Relaxed structures from a DFT study of Cl on O's site in amorphous In-Ga oxide (In:Ga = 1:2)

They can include metastable forms and reference structures, such as a clean host or a free molecule. Learned potentials proposed many of the starting structures, and made any amorphous part.

A periodic cell (ClGa48In24O107, charge +1), relaxed in r2SCAN:
180
Lattice="13.0972 0 0 0 13.0972 0 0 0 13.0972" pbc="T T T"
O 10.565 9.407 0.04
O 0.94 6.038 0.334
Ga 10.186 11.194 0.344
O 3.112 9.069 0.385
O 0.548 10.504 0.442
Ga 13.022 1.816 0.543
O 8.314 10.84 0.47
O 11.146 12.76 0.633
In 4.501 0.127 0.811
Ga 2.682 3.221 0.859
O 3.779 5.886 0.975
Ga 8.448 6.059 0.975
O 5.748 11.546 1.02
O 6.74 5.662 1.193
O 6.257 1.444 1.291
Ga 11.156 4.265 1.346
O 12.719 8.162 1.264
O 11.525 2.477 1.449
O 0.673 0.456 1.473
O 3.178 1.562 1.508
O 9.061 7.769 1.647
O 9.386 4.637 1.77
In 10.037 1.042 1.873
Ga 0.098 6.547 2.037
In 12.792 11.794 2.005
In 1.81 9.12 2.13
Ga 7.065 10.831 2.078
In 10.949 8.668 2.306
O 10.928 10.785 2.285
O 6.789 9.033 2.432
O 3.233 12.166 2.364
O 12.544 4.853 2.477
O 2.526 4.023 2.552
Ga 2.094 0.496 2.669
Ga 3.113 5.809 2.653
O 1.736 7.064 2.749
Ga 6.735 2.04 2.909
O 8.518 1.547 3.237
O 3.59 9.399 3.227
Ga 8.206 8.193 3.344
O 8.256 11.822 3.265
O 6.772 3.78 3.43
Ga 8.438 4.611 3.425
O 0.646 10.292 3.355
O 10.993 0.078 3.521
O 11.777 7.14 3.483
Ga 3.953 11.134 3.686
O 4.491 6.279 3.779
O 8.399 6.364 3.834
In 5.201 8.262 3.786
O 5.769 11.131 3.815
Ga 10.063 11.459 3.842
O 0.538 12.809 3.892
O 9.625 9.312 4.005
O 5.89 0.919 4.144
O 0.334 2.611 4.176
Ga 12.998 4.393 4.208
O 2.645 1.274 4.251
Ga 2.288 3.14 4.257
Ga 6.889 12.397 4.436
Ga 12.416 1.044 4.597
O 9.592 3.848 4.583
Ga 1.109 11.323 4.841
Ga 9.164 2.041 4.887
O 4.069 3.218 4.9
In 5.46 4.729 4.891
O 1.612 4.839 4.889
O 7.035 8.078 4.879
Ga 4.289 1.383 5.038
Ga 11.271 6.8 5.199
O 2.949 11.524 5.232
O 10.941 1.971 5.388
O 11.948 5.07 5.579
O 10.641 11.369 5.644
Ga 7.984 6.607 5.758
O 4.886 9.046 5.827
O 7.205 4.971 5.963
O 9.7 7.164 6.096
O 2.103 7.958 6.055
Ga 10.764 3.696 6.174
O 11.991 8.226 6.166
In 10.035 9.348 6.202
O 7.287 12.607 6.161
O 8.043 2.054 6.311
O 12.873 0.418 6.371
In 2.544 5.904 6.438
O 0.61 10.575 6.437
O 4.553 5.737 6.503
Ga 6.597 9.053 6.513
O 8.09 10.135 6.51
O 4.561 0.346 6.553
Ga 0.542 8.756 6.575
Ga 6.468 1.054 6.911
Ga 11.36 12.527 6.928
O 5.774 2.781 7.017
Ga 3.532 8.79 6.978
Ga 3.396 12.041 7.021
O 2.269 2.389 7.054
Ga 7.585 3.67 7.347
O 9.461 4.354 7.319
O 7.209 7.494 7.361
Ga 1.091 1.121 7.556
O 11.943 3.197 7.666
Ga 7.477 11.484 7.699
O 10.356 0.743 7.757
O 3.462 10.38 7.938
O 1.929 12.621 7.965
In 3.994 2.857 8.07
Ga 12.844 4.698 8.139
O 1.459 5.223 8.111
O 11.636 6.022 8.314
In 5.523 6.203 8.339
O 3.585 7.509 8.328
O 10.107 9.195 8.316
O 6.263 10.128 8.269
O 6.656 0.068 8.493
O 0.642 8.729 8.499
O 11.879 11.642 8.46
Ga 9.85 5.414 8.721
In 0.713 10.986 8.672
Ga 11.503 1.73 8.831
O 7.224 5.016 8.751
O 7.876 2.623 8.996
O 4.122 4.728 9.045
In 8.188 8.351 9.123
O 8.721 11.748 9.08
In 8.716 0.791 9.181
O 0.179 1.351 9.204
In 11.661 7.949 9.202
Ga 4.883 10.501 9.476
O 4.229 12.297 9.561
O 4.783 1.944 9.741
O 9.679 6.98 9.706
Ga 2.466 4.878 9.759
O 6.446 7.448 9.799
In 2.251 8.115 9.815
In 10.457 10.78 9.78
Ga 5.665 0.332 10.16
Ga 7.753 3.997 10.215
O 10.393 1.474 10.29
O 2.271 3.139 10.289
O 9.578 4.533 10.392
Cl 12.56 4.015 10.457
O 12.018 9.628 10.45
O 4.095 9.173 10.61
O 1.617 11.091 10.553
O 1.691 6.173 10.789
O 8.678 9.557 10.823
Ga 2.879 12.399 10.81
Ga 0.869 1.958 10.912
O 7.444 0.431 10.974
O 5.923 11.094 11.024
O 11.898 6.977 11.228
Ga 5.435 7.885 11.172
Ga 3.778 2.244 11.272
In 7.899 11.479 11.335
O 2.353 0.926 11.384
Ga 10.213 5.973 11.448
O 4.421 6.439 11.577
O 10.029 11.966 11.581
O 1.382 8.588 11.662
O 6.886 3.732 11.807
Ga 10.666 0.687 11.965
O 5.059 0.892 12.001
O 12.5 1.266 11.952
Ga 13.04 5.683 11.985
Ga 1.951 10.293 12.349
O 8.804 6.658 12.367
In 12.443 8.893 12.359
O 3.341 11.606 12.471
In 7.164 1.788 12.564
O 3.973 3.498 12.639
O 6.309 8.642 12.597
In 2.691 7.015 12.726
O 11.353 5.138 12.85
In 8.464 8.721 12.793
In 4.928 10.207 12.774
In 5.394 5.056 12.914
O 1.108 3.046 12.997
O 9.217 1.385 13.052

A periodic cell (ClGa48In24O107, charge +1), relaxed in HSE06:
180
Lattice="13.0972 0 0 0 13.0972 0 0 0 13.0972" pbc="T T T"
O 10.555 9.416 0.061
O 0.932 6.06 0.332
O 0.457 10.558 0.315
Ga 10.179 11.203 0.338
O 3.07 9.062 0.399
Ga 13.023 1.816 0.55
O 8.31 10.845 0.469
O 11.129 12.765 0.639
In 4.528 0.138 0.834
Ga 2.689 3.206 0.869
O 3.765 5.885 0.96
Ga 8.446 6.074 0.98
O 5.737 11.533 1.017
O 6.744 5.642 1.152
O 6.272 1.45 1.292
Ga 11.155 4.274 1.348
O 12.731 8.186 1.263
O 11.522 2.486 1.442
O 0.666 0.455 1.487
O 3.179 1.546 1.507
O 9.057 7.78 1.651
O 9.391 4.66 1.777
In 10.045 1.054 1.875
In 12.826 11.766 1.945
Ga 0.089 6.566 2.037
Ga 7.054 10.834 2.091
In 1.882 9.061 2.173
In 10.948 8.689 2.29
O 10.965 10.803 2.305
O 3.25 12.172 2.364
O 12.536 4.872 2.482
O 6.796 9.039 2.458
O 2.552 4.016 2.558
Ga 3.131 5.799 2.642
Ga 2.095 0.486 2.672
O 1.739 7.035 2.766
Ga 6.744 2.049 2.911
O 8.529 1.574 3.229
O 3.643 9.387 3.239
O 0.725 10.314 3.284
O 8.262 11.825 3.271
O 6.763 3.787 3.429
Ga 8.426 4.616 3.42
Ga 8.22 8.203 3.354
O 11.778 7.167 3.461
O 10.954 0.117 3.553
Ga 3.971 11.133 3.673
O 4.513 6.275 3.759
O 8.347 6.365 3.821
In 5.232 8.245 3.813
O 5.781 11.161 3.801
Ga 10.078 11.479 3.843
O 0.521 12.799 3.892
O 9.636 9.318 3.995
O 5.901 0.929 4.145
O 2.661 1.278 4.243
O 0.337 2.605 4.162
Ga 12.999 4.382 4.203
Ga 2.296 3.136 4.251
Ga 6.902 12.411 4.44
Ga 12.407 1.048 4.598
O 9.568 3.866 4.593
Ga 1.121 11.316 4.812
Ga 9.174 2.055 4.884
O 4.074 3.22 4.908
In 5.45 4.735 4.895
O 1.608 4.816 4.903
O 7.055 8.093 4.897
Ga 4.3 1.389 5.043
Ga 11.28 6.816 5.174
O 2.957 11.516 5.208
O 10.947 2.014 5.393
O 11.936 5.081 5.549
O 10.643 11.363 5.647
Ga 7.984 6.606 5.759
O 4.901 9.014 5.846
O 7.18 4.982 5.972
O 9.702 7.179 6.048
O 2.099 7.928 6.09
Ga 10.751 3.73 6.174
O 11.994 8.23 6.15
In 10.03 9.347 6.198
O 7.286 12.602 6.169
O 8.037 2.06 6.296
O 12.857 0.434 6.377
In 2.529 5.876 6.447
O 0.628 10.557 6.401
O 4.569 0.327 6.536
O 4.535 5.758 6.499
Ga 6.61 9.048 6.536
O 8.098 10.135 6.532
Ga 0.541 8.747 6.584
Ga 6.479 1.045 6.921
Ga 11.361 12.519 6.93
O 5.771 2.759 7.033
Ga 3.539 8.77 6.986
Ga 3.398 12.03 6.993
O 2.293 2.369 7.092
Ga 7.579 3.668 7.343
O 9.445 4.395 7.313
O 7.226 7.49 7.373
Ga 1.095 1.111 7.552
O 11.904 3.225 7.693
Ga 7.48 11.484 7.71
O 10.357 0.724 7.767
O 3.476 10.378 7.915
O 1.924 12.604 7.926
In 4.01 2.837 8.098
O 1.45 5.203 8.115
Ga 12.837 4.695 8.183
O 11.642 6.03 8.333
In 5.51 6.194 8.338
O 10.101 9.184 8.315
O 6.261 10.136 8.269
O 3.59 7.52 8.358
O 11.887 11.617 8.447
O 6.664 0.066 8.505
O 0.637 8.743 8.502
In 0.723 10.985 8.642
Ga 9.866 5.405 8.735
Ga 11.495 1.73 8.823
O 7.172 4.982 8.757
O 7.913 2.621 8.982
O 4.101 4.719 9.028
In 8.19 8.332 9.137
O 8.725 11.751 9.09
In 8.718 0.787 9.197
O 0.174 1.361 9.192
In 11.642 7.949 9.216
Ga 4.88 10.506 9.467
O 4.218 12.291 9.567
O 9.675 6.972 9.706
O 4.78 1.925 9.765
Ga 2.457 4.865 9.763
O 6.434 7.446 9.789
In 2.243 8.12 9.814
In 10.456 10.779 9.767
Ga 5.662 0.306 10.182
Ga 7.745 3.981 10.207
O 10.399 1.459 10.289
O 2.263 3.139 10.323
O 9.564 4.542 10.398
Cl 12.562 4.017 10.477
O 11.976 9.607 10.458
O 1.617 11.076 10.516
O 4.105 9.184 10.615
O 1.697 6.175 10.782
O 8.663 9.554 10.824
Ga 2.868 12.38 10.809
Ga 0.866 1.94 10.904
O 7.444 0.429 10.986
O 5.929 11.129 11.01
O 11.887 6.979 11.236
Ga 5.436 7.89 11.167
Ga 3.773 2.222 11.29
In 7.905 11.476 11.326
O 2.346 0.91 11.369
Ga 10.207 5.976 11.458
O 4.427 6.45 11.593
O 1.379 8.582 11.649
O 10.03 11.961 11.578
O 6.884 3.708 11.797
Ga 10.664 0.686 11.97
O 5.051 0.871 12.017
O 12.5 1.273 11.958
Ga 13.028 5.7 11.993
Ga 1.924 10.284 12.338
O 8.816 6.681 12.38
In 12.432 8.914 12.361
O 3.318 11.573 12.459
In 7.175 1.785 12.569
O 6.303 8.674 12.58
O 3.982 3.479 12.652
In 2.683 7.014 12.715
In 4.923 10.227 12.746
In 8.46 8.735 12.798
In 5.382 5.049 12.906
O 11.35 5.139 12.85
O 1.114 3.041 13.029
O 9.22 1.387 13.058

A periodic cell (ClGa48In24O107, charge -1), relaxed in r2SCAN:
180
Lattice="13.0972 0 0 0 13.0972 0 0 0 13.0972" pbc="T T T"
O 10.573 9.417 0.075
O 0.937 6.022 0.34
O 0.47 10.605 0.302
Ga 10.178 11.209 0.34
O 3.07 9.097 0.399
O 8.313 10.842 0.484
Ga 12.975 1.756 0.579
In 4.51 0.113 0.728
O 11.104 12.771 0.66
Ga 2.683 3.11 0.819
Ga 8.437 6.07 1.008
O 5.758 11.552 1.014
O 3.853 6.086 1.065
O 6.261 1.45 1.281
Ga 11.119 4.277 1.347
O 6.729 5.663 1.251
O 12.819 8.22 1.282
O 11.465 2.477 1.403
O 3.181 1.472 1.506
O 0.634 0.432 1.556
O 9.072 7.777 1.654
O 9.34 4.61 1.789
In 9.995 1.041 1.878
Ga 0.06 6.531 2.02
In 12.834 11.72 2.005
Ga 7.066 10.832 2.092
In 1.871 9.01 2.181
In 10.974 8.692 2.288
O 10.959 10.803 2.321
O 3.226 12.082 2.343
O 12.55 4.808 2.432
O 2.61 3.963 2.457
O 6.811 9.032 2.469
Ga 2.099 0.398 2.676
Ga 3.089 5.754 2.661
O 1.695 6.983 2.825
Ga 6.728 2.054 2.904
O 3.68 9.352 3.191
O 8.513 1.585 3.262
O 0.706 10.227 3.324
O 8.275 11.836 3.256
O 11.735 7.1 3.385
Ga 8.248 8.2 3.367
O 6.746 3.788 3.456
Ga 8.423 4.609 3.457
O 10.941 0.127 3.563
Ga 3.962 11.095 3.688
O 8.418 6.367 3.839
In 5.245 8.227 3.84
O 5.784 11.153 3.793
Ga 10.083 11.486 3.871
O 4.292 6.262 4.037
O 9.647 9.337 4.007
O 0.49 12.678 3.955
O 5.909 0.911 4.131
O 0.333 2.537 4.073
Ga 2.29 3.063 4.146
Ga 12.982 4.322 4.159
O 2.617 1.188 4.252
Ga 6.911 12.406 4.425
Ga 12.426 1.006 4.604
O 4.088 3.129 4.726
O 9.537 3.871 4.657
O 1.633 4.739 4.705
Ga 9.204 2.061 4.917
O 7.079 8.064 4.903
Ga 1.091 11.173 4.9
Ga 4.28 1.328 5.002
In 5.458 4.612 4.999
Ga 11.334 6.825 5.159
O 2.957 11.474 5.233
O 10.987 2.033 5.399
O 11.884 5.055 5.433
O 10.66 11.43 5.677
Ga 8.046 6.61 5.792
O 2.314 8.279 5.794
O 4.998 9.108 5.832
In 2.625 6.163 5.908
O 7.205 5.007 5.987
O 12.022 8.346 5.969
O 9.759 7.179 6.08
O 7.333 12.628 6.144
Ga 10.804 3.746 6.247
In 10.123 9.37 6.214
O 12.902 0.47 6.4
O 8.076 2.074 6.35
O 4.616 0.308 6.494
O 8.16 10.16 6.511
O 0.669 10.392 6.489
Ga 0.624 8.406 6.633
Ga 6.684 9.063 6.55
O 4.36 5.332 6.662
Ga 6.483 1.084 6.866
O 5.773 2.812 6.916
O 0.808 6.43 6.854
Ga 3.58 8.96 6.934
O 2.33 2.404 7.03
Ga 3.405 12.085 6.997
Ga 11.389 12.599 6.97
Ga 7.587 3.712 7.374
O 9.454 4.417 7.385
O 7.244 7.492 7.388
Ga 1.134 1.176 7.589
O 11.998 3.428 7.724
Ga 7.521 11.516 7.684
O 10.416 0.853 7.773
In 4.012 3.177 7.959
Ga 0.169 5.022 7.982
O 3.56 10.481 7.962
O 1.946 12.645 7.952
O 3.65 7.625 8.239
O 10.14 9.181 8.336
O 6.327 10.167 8.288
In 5.333 6.221 8.438
O 6.691 0.144 8.46
O 11.767 6.028 8.464
O 11.899 11.65 8.456
O 0.685 8.709 8.553
In 0.741 10.942 8.601
Ga 11.555 1.927 8.817
O 6.956 4.947 8.764
Ga 10.082 5.336 8.811
O 7.878 2.67 9.021
In 8.224 8.294 9.146
O 8.754 11.803 9.068
In 8.768 0.855 9.166
O 0.19 1.398 9.211
O 3.859 4.844 9.211
In 11.703 7.958 9.264
Ga 4.933 10.525 9.501
O 4.727 2.086 9.644
Ga 2.03 4.782 9.561
O 4.328 12.346 9.612
O 9.715 6.949 9.734
O 6.444 7.444 9.821
In 2.293 8.042 9.801
In 10.473 10.795 9.766
Ga 5.666 0.523 10.066
Ga 7.694 4.067 10.217
O 10.432 1.529 10.288
O 2.164 3.173 10.434
O 9.52 4.555 10.456
O 12.026 9.667 10.47
O 1.667 11.105 10.499
O 4.096 9.162 10.594
Cl 12.382 3.916 10.769
O 1.614 6.17 10.792
O 8.688 9.561 10.825
Ga 2.91 12.422 10.782
O 7.427 0.461 10.935
Ga 0.835 1.944 10.966
O 5.953 10.944 11.085
Ga 3.734 2.353 11.199
Ga 5.453 7.919 11.198
O 11.879 7.038 11.289
In 7.887 11.504 11.288
O 2.377 0.931 11.377
Ga 10.18 6.024 11.503
O 4.424 6.481 11.612
O 1.406 8.603 11.645
O 10.011 11.979 11.577
O 6.858 3.781 11.826
O 5.069 0.997 11.942
Ga 10.655 0.7 11.954
O 12.513 1.137 11.992
Ga 13.039 5.714 11.957
Ga 1.938 10.322 12.312
O 8.721 6.677 12.38
In 12.467 8.934 12.371
In 7.147 1.823 12.542
O 3.363 11.617 12.458
O 3.975 3.527 12.664
In 2.668 7.009 12.708
O 6.294 8.603 12.677
In 8.448 8.744 12.809
In 4.908 10.174 12.826
O 9.186 1.385 13.038
O 1.086 2.949 13.046
In 5.373 5.104 12.956
O 11.28 5.331 12.975

A periodic cell (ClGa48In24O107, charge -1), relaxed in HSE06:
180
Lattice="13.0972 0 0 0 13.0972 0 0 0 13.0972" pbc="T T T"
O 10.561 9.423 0.088
O 0.922 6.043 0.315
O 0.439 10.61 0.255
Ga 10.174 11.211 0.336
O 3.057 9.069 0.389
O 8.312 10.846 0.484
Ga 12.994 1.76 0.582
O 11.097 12.767 0.665
In 4.52 0.101 0.78
Ga 2.699 3.114 0.848
O 3.807 6.01 0.966
Ga 8.432 6.077 1.011
O 5.743 11.523 1.006
O 6.729 5.634 1.182
O 6.278 1.43 1.299
O 12.794 8.225 1.272
O 11.483 2.487 1.409
Ga 11.13 4.284 1.351
O 3.176 1.464 1.505
O 0.632 0.434 1.573
O 9.064 7.782 1.659
O 9.357 4.635 1.797
In 10.025 1.05 1.887
Ga 0.07 6.55 2.006
In 12.861 11.708 1.974
Ga 7.055 10.842 2.104
In 1.926 9 2.192
In 10.967 8.698 2.284
O 10.996 10.807 2.338
O 12.554 4.832 2.442
O 3.243 12.111 2.361
O 2.649 3.972 2.486
O 6.817 9.047 2.487
Ga 3.127 5.773 2.609
Ga 2.098 0.413 2.704
O 1.722 6.986 2.782
Ga 6.752 2.054 2.911
O 3.712 9.366 3.201
O 8.537 1.593 3.26
O 0.771 10.264 3.282
O 8.282 11.841 3.272
O 6.754 3.791 3.434
O 11.754 7.126 3.385
Ga 8.251 8.208 3.374
Ga 8.427 4.611 3.453
O 10.952 0.139 3.575
Ga 3.978 11.108 3.688
O 4.428 6.278 3.836
O 8.351 6.364 3.82
O 5.794 11.201 3.774
In 5.267 8.234 3.852
Ga 10.098 11.491 3.869
O 9.654 9.341 3.996
O 0.524 12.706 3.964
O 0.349 2.558 4.106
O 5.925 0.942 4.157
O 2.676 1.25 4.237
Ga 2.316 3.106 4.176
Ga 12.996 4.34 4.167
Ga 6.924 12.427 4.44
Ga 12.427 1.021 4.609
O 9.536 3.879 4.655
O 1.641 4.773 4.735
Ga 9.203 2.074 4.922
O 4.088 3.206 4.853
In 5.464 4.715 4.918
O 7.094 8.081 4.914
Ga 1.112 11.185 4.883
Ga 4.314 1.391 5.037
Ga 11.344 6.837 5.149
O 2.97 11.489 5.224
O 10.981 2.05 5.408
O 11.881 5.063 5.428
O 10.648 11.421 5.678
Ga 8.038 6.604 5.789
O 2.305 8.253 5.829
O 5.011 9.12 5.838
O 7.199 4.994 5.971
In 2.579 6.14 6.036
O 9.754 7.187 6.026
O 12.014 8.35 5.979
Ga 10.788 3.766 6.246
In 10.108 9.362 6.212
O 7.302 12.618 6.17
O 8.05 2.078 6.33
O 12.869 0.465 6.404
O 4.597 0.34 6.521
O 4.502 5.723 6.489
O 8.165 10.166 6.528
O 0.675 10.399 6.464
Ga 0.613 8.424 6.641
Ga 6.696 9.059 6.557
Ga 6.492 1.075 6.909
O 0.772 6.435 6.917
Ga 3.598 8.937 6.938
O 5.759 2.786 6.994
Ga 3.407 12.081 6.986
Ga 11.366 12.584 6.973
O 2.304 2.369 7.074
Ga 7.564 3.711 7.366
O 9.432 4.441 7.373
O 7.289 7.499 7.385
Ga 1.1 1.14 7.59
O 11.949 3.43 7.744
Ga 7.519 11.506 7.706
O 10.398 0.829 7.79
O 3.581 10.48 7.939
O 1.933 12.623 7.931
In 3.999 2.97 8.048
Ga 0.118 5.005 8.022
O 3.629 7.65 8.288
O 10.131 9.172 8.337
O 6.332 10.16 8.299
In 5.333 6.214 8.392
O 6.691 0.123 8.498
O 11.733 6.027 8.488
O 11.894 11.633 8.452
O 0.657 8.732 8.554
In 0.734 10.942 8.578
Ga 11.529 1.917 8.818
O 6.93 4.924 8.774
Ga 10.05 5.334 8.814
O 7.912 2.662 9.002
O 3.788 4.812 8.956
O 8.757 11.799 9.085
In 8.761 0.842 9.197
O 0.167 1.393 9.208
In 8.217 8.288 9.155
In 11.672 7.952 9.27
Ga 2.019 4.749 9.536
Ga 4.927 10.522 9.491
O 4.296 12.333 9.618
O 4.758 2.034 9.733
O 9.691 6.944 9.74
O 6.415 7.453 9.774
In 2.259 8.055 9.792
In 10.469 10.787 9.762
Ga 5.668 0.442 10.134
Ga 7.689 4.036 10.208
O 10.428 1.513 10.299
O 2.199 3.146 10.423
O 9.506 4.557 10.456
O 11.979 9.636 10.486
O 1.649 11.079 10.477
O 4.106 9.181 10.614
Cl 12.396 3.897 10.778
O 1.632 6.16 10.758
O 8.671 9.555 10.83
Ga 2.885 12.389 10.792
Ga 0.835 1.937 10.95
O 7.436 0.45 10.969
O 5.954 11.014 11.065
Ga 5.444 7.904 11.171
Ga 3.73 2.284 11.261
O 11.868 7.025 11.286
In 7.9 11.49 11.297
O 2.354 0.904 11.371
Ga 10.172 6.018 11.503
O 4.432 6.454 11.566
O 1.393 8.585 11.632
O 10.015 11.973 11.58
O 6.856 3.731 11.81
Ga 10.657 0.697 11.968
O 5.061 0.933 11.991
O 12.515 1.152 12
Ga 13.022 5.707 11.953
Ga 1.922 10.294 12.304
O 8.741 6.695 12.394
In 12.448 8.926 12.375
O 3.334 11.581 12.455
In 7.157 1.804 12.568
O 6.292 8.624 12.629
O 3.993 3.482 12.68
In 2.659 6.992 12.659
In 8.444 8.749 12.815
In 4.905 10.182 12.778
In 5.369 5.079 12.912
O 11.279 5.305 12.958
O 9.197 1.386 13.058
O 1.108 2.954 13.071
